Relaxed point defects in ScFeB4 (Pbam)

Each is one defect in a periodic cell, named by the atoms that it adds and removes. Nearby atoms may have rearranged, and its site needn't be the most stable one. Unless it was free, the lattice is the bulk crystal's, which may come from another functional.

One interstitial P atom (B64Fe16PSc16, net moment 4.4 μB), relaxed in r2SCAN with the lattice free:
97
Lattice="-5.7883 -0.0311 6.4858 5.743 -11.1256 0.0132 23.0692 -22.2009 0.0322" pbc="T T T"
Sc 22.597 -23.648 0.047
Fe 20.974 -21.252 0.04
Sc 18.037 -20.551 0.043
Sc 15.141 -18.359 0.032
Fe 18.056 -17.62 0.043
Fe 10.718 -15.709 0.039
Sc 13.419 -15.179 0.044
Sc 10.778 -12.793 0.027
Fe 7.905 -12.107 0.024
Fe 9.431 -10.11 0.026
Sc 6.521 -9.451 0.028
Fe 6.52 -6.583 0.03
Sc 2.155 -3.902 0.013
Sc 26.671 -29.439 0.06
B 20.214 -24.323 1.634
B 9.328 -11.64 1.645
B 2.082 -5.94 1.639
B 3.646 -5.229 1.643
B 25.808 -31.198 1.664
B 24.71 -29.85 1.667
B 22.391 -28.342 1.68
B 23.712 -27.267 1.675
P 21.408 -25.723 1.705
B 23.346 -25.614 1.692
B 18.441 -24.295 1.685
B 20.873 -22.709 1.712
B 18.078 -22.577 1.653
B 16.512 -21.879 1.654
B 19.534 -21.69 1.66
B 16.071 -20.166 1.652
B 14.278 -20.084 1.663
B 13.153 -18.767 1.668
B 17.181 -18.823 1.653
B 10.83 -17.239 1.663
B 13.577 -17.067 1.692
B 15.15 -16.458 1.689
B 12.131 -16.185 1.706
B 9.846 -14.635 1.655
B 11.627 -14.546 1.674
B 8.804 -13.263 1.651
B 7.04 -13.165 1.679
B 6.586 -11.442 1.693
B 4.994 -10.771 1.679
B 8.021 -10.575 1.658
B 4.528 -9.072 1.653
B 5.617 -7.728 1.651
Fe 22.268 -26.82 3.344
Sc 19.35 -26.157 3.319
Sc 16.56 -23.878 3.269
Fe 19.424 -23.208 3.274
Fe 15.18 -21.235 3.277
Sc 18.05 -20.549 3.27
Sc 15.144 -18.37 3.294
Fe 12.262 -17.694 3.292
Fe 10.718 -15.697 3.291
Sc 7.87 -15.061 3.262
Sc 5.051 -12.738 3.296
Fe 7.906 -12.114 3.284
Fe 3.641 -10.143 3.277
Sc 6.514 -9.448 3.285
Sc 3.606 -7.256 3.265
Fe 0.742 -6.601 3.271
B 15.084 -22.744 4.846
B 9.838 -14.618 4.85
B 8.751 -13.277 4.836
B 19.352 -28.163 4.927
B 20.924 -27.46 4.928
B 17.443 -25.641 4.871
B 18.538 -24.279 4.879
B 18.116 -22.545 4.866
B 16.527 -21.878 4.877
B 13.748 -21.721 4.903
B 16.067 -20.177 4.904
B 14.272 -20.099 4.918
B 11.379 -18.842 4.919
B 13.171 -18.749 4.917
B 10.843 -17.226 4.902
B 7.811 -17.073 4.884
B 9.38 -16.39 4.864
B 12.163 -16.153 4.902
B 5.848 -14.575 4.89
B 6.925 -13.199 4.866
B 3.531 -11.673 4.893
B 6.548 -11.48 4.889
B 4.977 -10.784 4.895
B 2.226 -10.601 4.883
B 4.539 -9.068 4.902
B 2.747 -8.986 4.889
B -0.165 -7.758 4.892
B 1.634 -7.659 4.89
B -0.698 -6.148 4.895
B 0.608 -5.093 4.852
B -1.691 -3.535 4.897
B -2.749 -2.173 4.876
B 15.056 -24.97 6.376
Fe 16.415 -26.703 6.459
Fe 13.68 -23.323 6.495
